Relaxed surfaces of SnPt2Mg2O10H4 (R-3)

Miller indices refer to the conventional cell with roughly a = 30.0 Å, c = 3.1 Å. A slab's termination, or an adsorbate's site, needn't be the most stable one. Unless it was free, the lattice is the bulk crystal's, which may come from another functional.

A (70-71) slab (60 H, 30 Mg, 150 O, 30 Pt and 15 Sn atoms), relaxed in r2SCAN with the first 129 atoms held:
285
Lattice="18.723 0 0 -5.0423 18.0312 0 0 0 28.2936" pbc="T T F"
Mg 7.303 13.883 11.446
O 5.75 15.216 11.42
O 3.951 3.762 11.588
Pt 6.508 8.051 11.552
H 14.914 11.313 11.555
O 10.838 17.234 11.556
O 5.801 12.503 11.761
Pt 4.288 13.883 11.82
O 17.989 1.503 11.949
H 9.573 12.556 11.875
O 2.827 15.255 11.922
Mg 8.553 10.4 11.994
Mg 12.245 11.007 12.039
H 17.286 2.16 12.074
O 6.145 6.115 12.127
Pt 12.722 8.01 12.178
O 2.785 12.558 12.202
Sn 13.117 4.949 12.265
Sn 1.234 13.965 12.265
O -0.317 15.372 12.329
Pt 13.511 1.888 12.353
O 1.365 3.784 12.404
H 8.948 7.739 12.457
Mg 8.946 16.923 12.492
Mg 12.638 17.53 12.537
O 8.244 8.396 12.582
O -0.359 12.675 12.609
Pt -1.82 14.047 12.711
H 11.619 15.374 12.656
O -3.332 15.427 12.77
O 3.559 6.137 12.943
Pt 1.002 1.848 12.979
O 10.353 10.696 12.975
H 6.277 16.617 12.975
O -3.282 12.714 13.111
Mg 13.888 14.047 13.085
O 10.979 7.759 13.186
O 12.421 15.505 13.171
O 11.303 4.815 13.335
O 5.618 8.331 13.341
H -3.177 16.201 13.335
O 11.744 1.674 13.375
O 12.858 9.619 13.439
O 12.444 12.587 13.363
H 11.721 13.217 13.431
H 9.514 14.831 13.39
Sn 3.138 4.136 13.463
H 10.443 11.472 13.535
H 8.236 13.086 13.494
O 7.099 16.685 13.487
O 13.696 3.458 13.591
O 13.255 6.598 13.55
H 4.411 10.102 13.591
O 7.513 13.716 13.563
O -4.384 17.973 13.584
O 14.02 0.513 13.74
O 7.537 10.799 13.754
Mg 6.069 12.257 13.84
O 4.516 13.589 13.815
Pt 5.274 6.424 13.946
H 13.68 9.687 13.95
O 2.717 2.135 13.982
O 9.604 15.608 13.951
O 4.566 10.876 14.155
Pt 3.054 12.256 14.214
H 8.338 10.929 14.269
O 1.593 13.628 14.317
O 11.713 17.908 14.344
Mg 7.319 8.773 14.388
Mg 11.011 9.381 14.434
H 16.052 0.534 14.469
O 4.911 4.488 14.522
Pt 11.488 6.384 14.572
O 1.551 10.931 14.597
Pt 12.277 0.262 14.748
Sn 11.883 3.323 14.66
Sn 0 12.338 14.66
O -1.551 13.746 14.723
O 0.131 2.158 14.798
H 7.714 6.112 14.851
Mg 7.712 15.296 14.886
Mg 11.404 15.904 14.932
O 7.01 6.769 14.976
O -1.593 11.049 15.003
Pt -3.054 12.421 15.106
H 10.384 13.747 15.051
O 14.156 13.801 15.165
O 2.325 4.51 15.338
Pt 18.491 0.221 15.374
O 9.119 9.069 15.369
H 5.043 14.99 15.37
O 14.207 11.088 15.505
Mg 12.654 12.42 15.48
O 9.745 6.133 15.58
O 11.186 13.878 15.566
O 10.069 3.188 15.729
O 4.384 6.704 15.736
H 14.312 14.575 15.729
O 10.51 0.048 15.77
O 11.624 7.992 15.833
O 11.21 10.961 15.757
H 10.487 11.591 15.826
H 8.28 13.205 15.785
Sn 1.904 2.51 15.857
O 12.021 4.972 15.945
H 9.209 9.846 15.93
H 7.002 11.46 15.889
O 5.865 15.058 15.881
O 12.462 1.831 15.985
H 3.177 8.476 15.985
O 6.279 12.09 15.957
O 13.105 16.346 15.979
O 6.302 9.172 16.149
O 7.744 16.918 16.134
Mg 4.835 10.63 16.235
O 3.282 11.963 16.209
Pt 4.04 4.798 16.341
H 12.446 8.06 16.344
O 8.37 13.981 16.345
O 1.483 0.509 16.377
O 3.332 9.25 16.55
Pt 1.82 10.63 16.609
H 7.104 9.303 16.664
O 0.359 12.002 16.711
O 10.479 16.281 16.738
Mg 6.085 7.147 16.783
Mg 9.777 7.754 16.828
O 3.677 2.862 16.916
H 9.775 16.938 16.863
H 1.567 5.42 6.567
O 1.958 4.659 7.002
O 4.02 6.88 7.412
Mg 1.533 2.914 7.831
H 1.602 0.353 7.874
O 1.061 1.097 8.133
O 6.014 9.434 8.053
H 10.498 16.991 8.132
H 13.682 2.063 8.195
Pt 3.538 5.175 8.199
H 17.038 1.137 8.334
H 10.622 14.139 8.306
O 8.1 11.403 8.353
O 13.867 8.212 8.513
O 13.922 11.099 8.516
O 14.334 4.983 8.608
Sn 5.473 7.621 8.629
O 14.491 2.033 8.714
O 6.944 16.547 8.673
O 3.191 3.257 8.808
H 6.973 13.309 8.804
O 9.908 13.946 8.914
O 9.985 16.903 8.936
Pt 7.627 9.775 9.134
Mg 8.616 15.507 9.097
O 5.204 5.5 9.204
O 17.078 0.948 9.273
O 4.174 16.797 9.349
O 7.139 14.039 9.419
Pt 5.641 15.475 9.443
O 0.499 3.267 9.536
Mg 9.613 12.059 9.489
Sn 14.113 6.659 9.715
O 7.287 7.769 9.692
O 0.925 16.819 9.665
H -0.097 3.965 9.821
Pt 13.902 9.714 9.784
Mg 13.501 12.545 9.756
O 4.043 14.173 9.833
Pt 14.593 3.601 9.942
O 2.636 5.402 9.941
Sn 2.615 15.717 9.896
Mg 15.259 0.578 9.996
Mg 0.163 1.138 9.996
H 10.07 9.387 9.988
H 13.005 17.049 10.059
O 9.421 10.08 10.163
O -2.001 16.968 10.202
O 0.966 14.31 10.25
O 11.588 12.235 10.372
Pt -0.461 15.685 10.372
H 11.343 13.152 10.546
H -1.833 17.886 10.459
H 12.524 0.289 10.609
Pt 2.25 3.486 10.581
O 4.746 7.803 10.586
O 13.783 14.282 10.69
O -2.02 14.414 10.74
H 13 14.842 10.668
O 13.725 17.165 10.695
O 12.226 9.35 10.803
Mg -3.528 15.808 10.78
H 10.838 16.648 10.785
O 12.431 6.44 10.947
O 6.822 9.912 10.942
O 12.961 3.271 10.975
O 13.359 0.297 11.096
O 14.834 5.181 11.146
Sn 4.42 5.777 11.074
O 14.439 8.206 11.11
O 14.046 11.276 11.148
H 9.544 14.879 11.079
O 1.857 1.61 11.156
H 5.621 11.763 11.163
O 8.711 15.347 11.199
O 15.198 2.193 11.299
O 8.769 12.411 11.362
Sn 10.634 1.647 17.029
Pt 10.242 4.764 16.962
O 0.327 9.313 16.987
H 6.51 4.464 17.149
Sn -1.276 10.761 17.061
O -2.805 12.148 17.12
Pt 5.996 16.662 17.121
O 17.676 0.521 17.21
O 5.801 5.106 17.316
O 15.867 9.408 17.255
Mg 6.565 13.613 17.291
Mg 10.242 14.237 17.356
Pt 14.425 10.805 17.482
H 3.862 13.302 17.488
O 12.924 12.192 17.59
O 1.099 2.815 17.715
O 7.868 7.399 17.741
O 12.946 9.529 17.812
Pt 12.271 16.554 17.774
Mg 11.329 10.896 17.934
O 8.527 4.45 17.978
O 10.014 12.357 18.037
O 4.659 13.373 18.037
O 8.885 1.445 18.108
O 9.954 9.347 18.119
O 4.24 16.462 18.107
O 3.203 5.018 18.166
O 10.374 6.363 18.243
H 9.134 9.846 18.17
H 13.072 12.967 18.158
Sn 0.748 0.699 18.306
O 10.755 3.357 18.326
O 11.29 0.197 18.38
H 7.828 8.019 18.483
Mg 3.538 8.838 18.525
H 7.447 11.546 18.454
O 11.797 14.877 18.48
O 6.437 15.312 18.493
O 4.982 7.418 18.625
H 5.745 9.853 18.614
O 2.024 10.246 18.582
O 4.913 10.334 18.587
H 9.253 12.378 18.63
Pt 2.8 3.075 18.702
H 11.199 6.384 18.769
H 1.85 6.768 18.756
O 7.075 12.338 18.843
Pt 0.482 8.954 18.908
O 13.874 16.904 18.87
O -0.99 10.298 19.042
O 2.007 7.674 19.059
Mg 4.967 5.336 19.153
Pt 9.101 3.008 19.323
Mg 8.421 6.031 19.295
H 5.651 7.574 19.305
Sn 16.147 8.841 19.25
Pt 4.717 14.92 19.415
O 2.269 1.387 19.481
O -0.915 7.748 19.498
O 14.678 10.339 19.468
Mg 5.205 12.102 19.45
Sn 4.521 17.973 19.545
O 14.617 7.652 19.639
Pt 13.151 8.918 19.672
O 4.384 3.513 19.867
Mg 10.316 8.671 19.992
O 11.558 10.292 19.975
O 6.592 5.726 20.14
H 4.797 2.728 20.234
O 11.9 7.599 20.175
O 8.65 7.829 20.344
O 9.315 1.626 20.649
O 9.16 4.581 20.573
H 11.862 10.902 20.651
O 4.649 13.527 20.661
O 4.698 16.399 20.722
H 6.774 5.246 20.95
H 9.944 4.528 21.127
H 8.155 7.757 21.16

A (7-3-41) slab (60 H, 30 Mg, 150 O, 30 Pt and 15 Sn atoms), relaxed in r2SCAN with the first 125 atoms held:
285
Lattice="17.2551 0 0 -7.958 18.5292 0 0 0 28.8297" pbc="T T F"
Pt -4.761 14.05 11.5
H -0.583 3.417 11.556
Pt 11.492 1.464 11.714
Pt 6.145 2.263 11.726
Sn -3.788 11.128 11.72
H 0.966 0.31 11.885
Pt -2.815 8.206 11.941
Mg -1.762 5.363 12.13
H 1.811 2.275 12.217
O 13.161 0.413 12.269
O 7.753 1.211 12.308
O 12.507 3.065 12.407
O 7.206 3.865 12.414
O 6.833 12.747 12.423
O 8.507 15.396 12.406
O -7.087 18.066 12.449
O 2.593 1.802 12.519
O 1.967 4.658 12.508
O 3.424 7.455 12.469
O 5.06 10.01 12.501
H -3.491 17.729 12.476
O -5.884 15.31 12.606
O -4.983 12.488 12.741
O -4.395 17.504 12.75
H 1.093 4.376 12.794
H 9.258 14.893 12.759
H 5.045 18.158 12.819
Mg 14.228 2.068 12.888
O -3.42 14.622 12.945
Pt 6.65 14.723 12.949
Mg 8.257 17.427 12.924
Sn 8.914 2.795 12.985
Mg 1.614 6.693 13.045
Pt 3.221 9.397 13.02
O -3.964 9.498 13.024
Sn 4.935 12.06 12.985
Mg 3.601 3.523 13.081
H 4.826 5.961 13.15
H -0.52 1.215 13.175
O 14.266 6.616 13.219
H 0.612 9.227 13.21
O -2.402 11.632 13.228
O -1.5 8.809 13.363
O 15.862 0.932 13.461
O 15.236 3.789 13.45
O -0.297 6.054 13.52
H 13.362 6.391 13.493
O 3.038 11.373 13.546
O 4.811 14.109 13.468
O 6.447 16.665 13.5
O 10.623 1.726 13.555
O 5.322 2.526 13.562
O 1.364 8.724 13.563
O 10.076 4.38 13.661
O 4.668 5.177 13.7
Mg 2.336 0.228 13.839
H -1.238 3.316 13.752
Pt -4.569 15.914 14.028
H -0.392 5.281 14.084
Pt 11.683 3.327 14.243
Sn -3.596 12.992 14.249
Pt 6.337 4.127 14.255
H 1.157 2.173 14.413
Pt -2.623 10.07 14.469
H 2.003 4.139 14.745
Mg -1.571 7.226 14.659
O 13.352 2.277 14.797
O 7.944 3.075 14.836
O 12.698 4.928 14.935
O 7.397 5.728 14.943
O 8.698 17.259 14.934
H 4.658 1.064 15.005
O 1.063 1.4 14.978
O 2.784 3.666 15.047
O 2.159 6.522 15.036
O 3.615 9.318 14.998
O 5.252 11.874 15.03
O 7.024 14.611 14.951
O -5.693 17.174 15.134
O 3.754 0.838 15.278
H 13.194 1.493 15.348
H 1.285 6.239 15.323
O -4.791 14.351 15.269
H 9.45 16.757 15.287
Mg 14.419 3.931 15.416
Mg 16.406 0.761 15.453
Sn 9.106 4.659 15.513
Pt 3.412 11.261 15.549
Sn 5.127 13.923 15.513
O -3.229 16.486 15.474
Pt 6.841 16.586 15.477
Mg 3.792 5.386 15.609
Mg 1.805 8.556 15.573
O -3.773 11.361 15.552
H -0.328 3.078 15.703
H 5.017 7.825 15.678
O -2.798 8.479 15.748
H 0.804 11.09 15.739
O -2.21 13.495 15.757
O -1.308 10.673 15.892
O 14.596 -0.001 16.028
O -1.202 2.796 15.99
O -1.828 5.652 15.979
O -0.106 7.918 16.048
H 13.554 8.254 16.021
O 5.002 15.973 15.996
O 10.814 3.589 16.083
O 5.513 4.389 16.091
O 1.556 10.588 16.092
O 3.229 13.236 16.074
O 10.268 6.243 16.189
O 4.86 7.041 16.229
H -1.046 5.179 16.281
Mg 2.527 2.091 16.367
H -0.2 7.144 16.613
Pt -4.378 17.777 16.557
Pt 11.875 5.191 16.771
Pt 6.528 5.99 16.783
Sn -3.405 14.855 16.777
H 1.348 4.037 16.941
Pt -2.432 11.933 16.997
Mg -1.379 9.09 17.187
O 13.543 4.14 17.326
H 2.194 6.002 17.274
O 8.135 4.938 17.365
H -5.791 16.367 6.621
H -4.317 13.526 7.067
O -1.176 18.447 7.47
O -5.788 16.581 7.553
O -5.055 13.562 7.681
H 4.591 1.76 7.903
O -4.078 10.753 7.892
Sn 0.531 17.682 8.002
O 2.261 16.773 8.074
O -2.94 7.682 8.157
O 14.861 4.854 8.374
Mg -4.628 17.829 8.416
O 9.592 0.789 8.605
O 4.272 1.132 8.559
H 1.812 2.842 8.906
Mg -5.818 15.006 8.874
O -2.925 17.046 8.882
Pt -4.942 12.074 9.027
H 9.858 16.706 8.994
Sn -3.781 9.192 9.133
Pt 3.277 18.211 9.06
Pt 5.98 0.224 9.312
O 4.99 17.208 9.378
Pt 14.222 6.239 9.487
H 1.482 0.366 9.733
O 6.55 10.966 9.705
O 9.88 16.108 9.75
H 4.857 16.297 9.671
H -3.179 16.474 9.658
Mg 15.154 3.551 9.77
O 3.225 5.687 9.81
O 8.253 13.493 9.787
O 12.323 1.168 9.899
O 6.971 1.937 9.853
O 1.887 2.871 9.863
O 4.873 8.111 9.863
O -0.334 17.812 9.922
H 9.049 12.974 9.979
O -5.645 18.486 9.992
O 11.179 13.402 10.084
O 12.157 10.523 10.251
O -4.583 15.653 10.271
Mg 13.938 0.045 10.435
Sn 4.896 10.023 10.443
O -3.666 12.76 10.361
Mg 8.139 15.417 10.431
H 8.45 17.788 10.421
Sn 8.726 0.98 10.474
Mg 3.377 1.673 10.535
Mg 1.567 4.77 10.502
Pt 3.145 7.44 10.508
O 13.107 7.651 10.515
Pt 6.506 12.746 10.465
H 4.624 4.094 10.594
O 15.045 1.788 10.668
H 0.525 7.339 10.654
O -2.523 9.78 10.71
O -1.747 6.953 10.826
O 7.641 17.478 10.838
H 15.911 1.426 10.878
O -0.517 4.169 10.948
O 14.024 4.699 10.893
O 4.665 12.163 10.946
O 1.212 6.772 11.027
O 2.927 9.477 11
O 6.306 14.738 10.951
O 5.098 0.663 11.079
O 9.898 2.544 11.14
O 2.456 18.431 11.062
O 4.481 3.313 11.158
H 13.136 4.469 11.216
Mg -5.827 16.848 11.289
O 12.937 6.732 17.401
O 16.803 0.571 17.496
O 1.215 3.24 17.47
O 3.774 11.204 17.516
O 7.219 16.46 17.468
O 2.455 0.473 17.633
H 4.758 2.988 17.55
O 2.976 5.542 17.602
O 7.568 7.565 17.57
O 2.377 8.394 17.594
O 5.432 13.748 17.562
O 3.84 2.785 17.776
O -4.695 16.195 17.761
H 0.277 0.052 17.865
H 13.347 3.378 17.89
Mg -0.679 2.631 18.014
Mg 14.688 5.765 17.969
H 1.541 8.171 18.021
O -3.108 18.346 18.039
Pt 6.98 18.413 18.022
Sn 9.447 6.658 18.132
Mg 3.929 7.278 18.061
Pt 3.582 13.114 18.089
O -3.586 13.197 18.089
Sn 5.348 15.776 18.059
Mg 1.988 10.416 18.219
H 0.986 12.976 18.229
O -2.617 10.359 18.269
O -2.136 15.445 18.285
O -1.185 12.58 18.442
O 5.587 6.16 18.544
O -1.6 7.485 18.489
H -3.535 10.197 18.526
O 5.111 17.824 18.479
O 14.723 1.781 18.58
O -1.074 4.581 18.55
H -0.182 4.962 18.576
O 11.09 5.488 18.618
O 10.723 8.156 18.563
O 0.082 9.8 18.55
O 1.73 12.481 18.603
O 3.417 15.077 18.701
H -0.723 7.236 18.803
Mg 2.515 3.964 18.932
Pt 3.634 1.169 19.07
Pt 12.255 7.147 19.198
Pt 6.663 7.565 19.324
H -0.005 9.251 19.346
Sn -3.485 16.761 19.377
Pt -2.385 13.865 19.487
O 4.796 8.247 19.612
O 13.852 5.982 19.835
H 4.608 9.188 19.781
Mg -1.139 11.042 19.848
O 8.353 7.018 19.869
O -0.328 2.454 20.025
O 1.186 4.991 19.988
O 7.245 18.301 20.031
O 2.666 10.394 20.122
O 3.931 13.04 20.063
O 5.603 15.658 20.076
O 2.933 2.465 20.193
O 13.078 8.448 20.196
O -4.435 18.206 20.341
H 0.349 1.906 20.439
H 13.584 5.268 20.428
H 1.434 5.804 20.432
Pt 15 1.798 20.541
Mg -2.295 7.666 20.478
Mg -0.726 4.487 20.619
Mg 2.089 12.273 20.62
Pt 3.801 14.985 20.621
O -3.258 15.182 20.61
Sn 5.263 17.777 20.576
H 2.28 9.748 20.717
O -2.496 12.337 20.759
O -1.329 9.318 20.877
O 13.252 1.153 21.15
O 0.26 11.819 21.093
H -3.391 12.233 21.095
O -1.069 6.32 21.304
O 14.953 3.457 21.364
O 3.704 16.8 21.372
O 2.171 14.203 21.455
H -0.929 9.483 21.733
H 1.514 14.874 21.662
H -0.214 12.302 21.772
H -0.536 6.644 22.031

A (8-2-61) slab (60 H, 30 Mg, 150 O, 30 Pt and 15 Sn atoms), relaxed in r2SCAN with the first 127 atoms held:
285
Lattice="17.7268 0 0 -5.8842 19.2883 0 0 0 28.21" pbc="T T F"
H 3.338 10.749 11.422
Pt 9.634 1.014 11.484
H 5.665 7.409 11.496
H 6.752 9.28 11.593
Sn -1.49 7.657 11.741
O 11.25 12.877 11.709
Sn -4.432 17.302 11.741
Sn 4.432 17.302 11.741
O 3.498 2.437 11.772
H 7.996 6.035 11.889
H 9.082 7.905 11.985
Pt 5.114 14.301 11.997
O 1.614 0.083 12.115
H 11.409 4.566 12.059
O 0.161 6.428 12.134
O 9.528 10.266 12.112
O 9.845 7.361 12.205
O -0.083 9.129 12.157
Mg 5.878 11.369 12.208
Pt 11.333 14.852 12.168
H 12.57 11.267 12.278
O 10.535 4.456 12.467
O 7.902 5.302 12.505
Mg 11.098 8.981 12.521
H 8.679 10.097 12.531
Pt 1.471 7.929 12.574
Mg 9.47 12.349 12.571
O 11.435 16.857 12.596
O 11.219 1.494 12.696
O 8.818 2.439 12.657
H 8.775 14.984 12.723
O 5.98 2.837 12.847
O 12.756 7.818 12.82
O 3.544 18.83 12.833
O 12.411 10.53 12.89
O 3.082 6.723 12.956
O 2.737 9.435 13.026
O 9.512 14.416 12.999
O 6.064 17.712 13.012
H 6.718 2.269 13.123
O 4.273 15.76 13.15
O 4.057 0.396 13.249
O 6.674 14.814 13.188
Mg 6.022 4.904 13.275
H 6.813 7.157 13.314
Mg 4.395 8.273 13.324
Pt 14.021 9.324 13.272
O 7.59 11.951 13.34
O 4.957 12.798 13.379
Mg 9.615 5.885 13.638
H 2.923 5.986 13.568
O 5.648 9.892 13.641
Pt 4.16 2.401 13.678
O 5.965 6.987 13.734
O -2.151 8.124 13.689
O -2.395 10.825 13.712
O -3.848 17.17 13.731
Pt 10.379 2.952 13.849
H 4.083 12.687 13.787
H 6.41 9.348 13.86
H 7.497 11.218 13.957
O 4.242 4.376 14.136
Sn -0.745 9.596 14.105
O 11.995 14.816 14.074
Sn -3.687 19.24 14.105
Sn 5.177 19.24 14.105
H 8.741 7.973 14.253
H 9.827 9.844 14.35
H 12.154 6.504 14.423
Pt 5.858 16.24 14.361
O 2.359 2.021 14.479
O 0.906 8.367 14.498
O 0.662 11.067 14.522
O 10.273 12.205 14.476
Pt 12.077 16.791 14.532
O 10.59 9.3 14.569
H 13.315 13.205 14.642
Mg 6.623 13.307 14.572
O 11.28 6.394 14.831
O 8.647 7.241 14.87
Pt 2.216 9.868 14.938
Mg 11.843 10.919 14.886
H 9.424 12.035 14.896
Mg 10.215 14.288 14.935
O 9.563 4.378 15.022
O -5.547 18.795 14.961
O 11.964 3.432 15.06
H 9.52 16.923 15.087
O 10.173 1.48 15.198
O 6.725 4.775 15.211
O 13.501 9.757 15.184
O 3.826 8.661 15.32
O 13.156 12.469 15.254
O 12.693 0.362 15.377
O 3.482 11.373 15.39
O 10.257 16.355 15.363
H 7.462 4.207 15.487
O 5.018 17.698 15.514
O 4.802 2.335 15.614
Mg 6.767 6.842 15.639
Pt -2.961 11.263 15.636
O 7.419 16.753 15.553
H 7.558 9.095 15.679
Mg 5.139 10.211 15.689
O 8.335 13.889 15.705
O 5.702 14.736 15.743
H 3.667 7.925 15.932
Pt 4.905 4.339 16.042
Mg 10.359 7.823 16.002
O 6.392 11.83 16.005
O 6.709 8.925 16.098
O -1.407 10.063 16.053
O -1.65 12.763 16.076
O -3.104 19.109 16.095
Pt 11.124 4.891 16.213
H 7.155 11.286 16.225
H 4.828 14.626 16.151
H 8.241 13.157 16.321
O -4.987 16.754 16.438
Sn 2.942 1.89 16.469
Sn 11.806 1.89 16.469
O 4.987 6.314 16.501
Sn 0 11.534 16.469
H 9.485 9.912 16.617
H 10.572 11.782 16.714
Pt 6.603 18.178 16.726
H 12.899 8.443 16.788
H 7.831 3.405 6.781
H 6.782 0.53 7.09
H 10.104 0.508 7.454
H 11.183 6.904 7.464
O 8.275 3.547 7.616
H -1.089 17.536 7.644
O 9.205 0.464 7.793
O 6.47 1.085 7.805
O -1.638 18.292 7.868
O 3.745 16.829 7.984
Mg 9.752 4.584 8.161
O 10.824 6.35 8.162
O 11.463 3.707 8.266
O 4.547 13.664 8.262
O -3.469 15.924 8.308
Mg 4.676 0.954 8.538
O 4.854 10.779 8.565
H 8.672 8.339 8.66
Mg 8.021 1.86 8.784
Pt 12.491 5.186 8.798
H 3.59 3.29 8.856
O 12.415 13.245 8.924
O 4.455 2.893 8.963
Pt -3.227 17.764 8.953
O 14.054 4.091 9.135
O 13.84 6.775 9.05
Pt 3.175 18.279 9.137
O 10.534 11.016 9.236
H 7.02 3.794 9.307
Sn 3.96 15.28 9.257
O 2.832 0.458 9.374
Sn 12.723 15.17 9.377
Sn 15.397 5.462 9.591
H 8.212 5.799 9.64
O 8.871 8.419 9.596
Pt 4.465 12.278 9.65
H 10.682 2.572 9.7
O -0.548 4.536 9.665
O -0.926 7.09 9.845
Pt 10.724 12.808 9.81
O -4.992 17.345 9.787
O 9.066 5.425 9.875
H 11.824 9.33 9.887
Mg 5.14 9.49 9.993
O 9.791 2.509 10.096
O 7.135 3.292 10.127
Mg 10.285 7.081 10.104
Mg 8.882 10.349 10.169
O 10.794 14.879 10.202
O 8.142 0.428 10.268
Pt 0.635 5.929 10.293
H 8.143 13.012 10.311
O 4.612 18.875 10.327
O 2.916 16.788 10.443
O 5.262 0.839 10.521
O 2.288 4.823 10.452
O 11.988 5.934 10.55
O 11.685 8.585 10.502
O 8.814 12.389 10.617
O 1.985 7.421 10.687
O 3.59 13.825 10.733
O 5.427 15.783 10.67
Mg 5.249 2.941 10.793
H 2.197 3.932 10.827
H 5.927 5.191 10.766
O 5.925 12.905 10.842
O -2.563 17.764 10.802
H 5.97 0.267 10.851
Pt 13.286 7.382 10.933
O 6.85 10.01 10.965
Mg 3.592 6.212 11.073
O 4.248 10.826 11.127
Mg 8.769 3.905 11.249
O 4.885 7.873 11.163
Pt 3.427 0.472 11.297
O 5.171 5.033 11.341
O 14.595 8.886 11.354
O -4.549 15.201 11.42
O 14.807 6.163 11.472
O 1.431 13.029 16.738
O 3.06 3.991 16.79
O 1.643 10.305 16.856
O 11.066 14.159 16.869
Pt -4.917 18.72 16.913
O 11.352 11.319 17.047
Mg 7.468 15.286 16.961
O 11.989 8.365 17.083
Mg 12.645 12.979 17.137
O 9.388 9.182 17.245
Pt 2.952 11.81 17.277
O 1.073 1.428 17.408
O 10.312 6.287 17.368
H 10.311 14.001 17.444
H -3.687 15.26 17.383
Mg 10.988 16.251 17.417
H 10.267 18.925 17.359
O 10.811 3.409 17.54
O 12.647 5.367 17.477
O -3.474 11.771 17.523
O 7.423 6.802 17.593
O 4.552 10.606 17.708
O 4.25 13.257 17.66
O 10.975 18.353 17.689
O 13.321 2.404 17.767
O -3.777 14.368 17.758
O 11.625 0.317 17.883
H 8.094 6.179 17.899
Pt -2.125 13.263 17.917
O 8.095 18.764 17.942
O 5.443 4.313 18.008
Mg 7.355 8.842 18.041
Mg 5.953 12.11 18.106
O 9.103 15.9 18.083
O 6.446 16.683 18.114
Mg 11.097 9.701 18.217
H 4.414 9.862 18.323
O 7.171 13.767 18.335
O 3.502 1.847 18.423
Pt 5.513 6.384 18.4
O -0.564 12.101 18.365
O -0.942 14.655 18.545
H 5.555 16.62 18.51
Pt 11.772 6.914 18.56
O 7.366 10.772 18.614
H 8.025 13.392 18.57
Sn 0.84 13.73 18.619
Sn 3.514 4.021 18.833
O -4.321 18.733 18.836
H 9.217 15.398 18.903
Sn 12.277 3.911 18.953
O 5.703 8.175 18.974
Pt 13.063 0.913 19.073
O 2.184 15.101 19.075
O 2.397 12.417 19.16
O 11.782 16.298 19.247
Pt 1.737 1.428 19.257
O 3.822 5.947 19.286
Pt 3.746 14.006 19.412
H 12.648 15.901 19.355
Mg 8.216 17.332 19.426
H 7.565 10.853 19.55
O 11.383 8.412 19.645
Mg 11.562 18.238 19.672
O 1.979 3.268 19.902
O 11.69 5.527 19.948
O 4.774 15.485 19.944
O 5.413 12.841 20.048
Mg 6.485 14.608 20.049
O 12.492 2.362 20.226
O 0.149 0.9 20.342
O 9.767 18.107 20.405
O 7.032 18.728 20.417
H -0.401 1.655 20.566
O 7.962 15.645 20.594
H 5.054 12.287 20.746
H 6.133 18.684 20.756
H 9.455 18.662 21.12
H 8.406 15.787 21.429
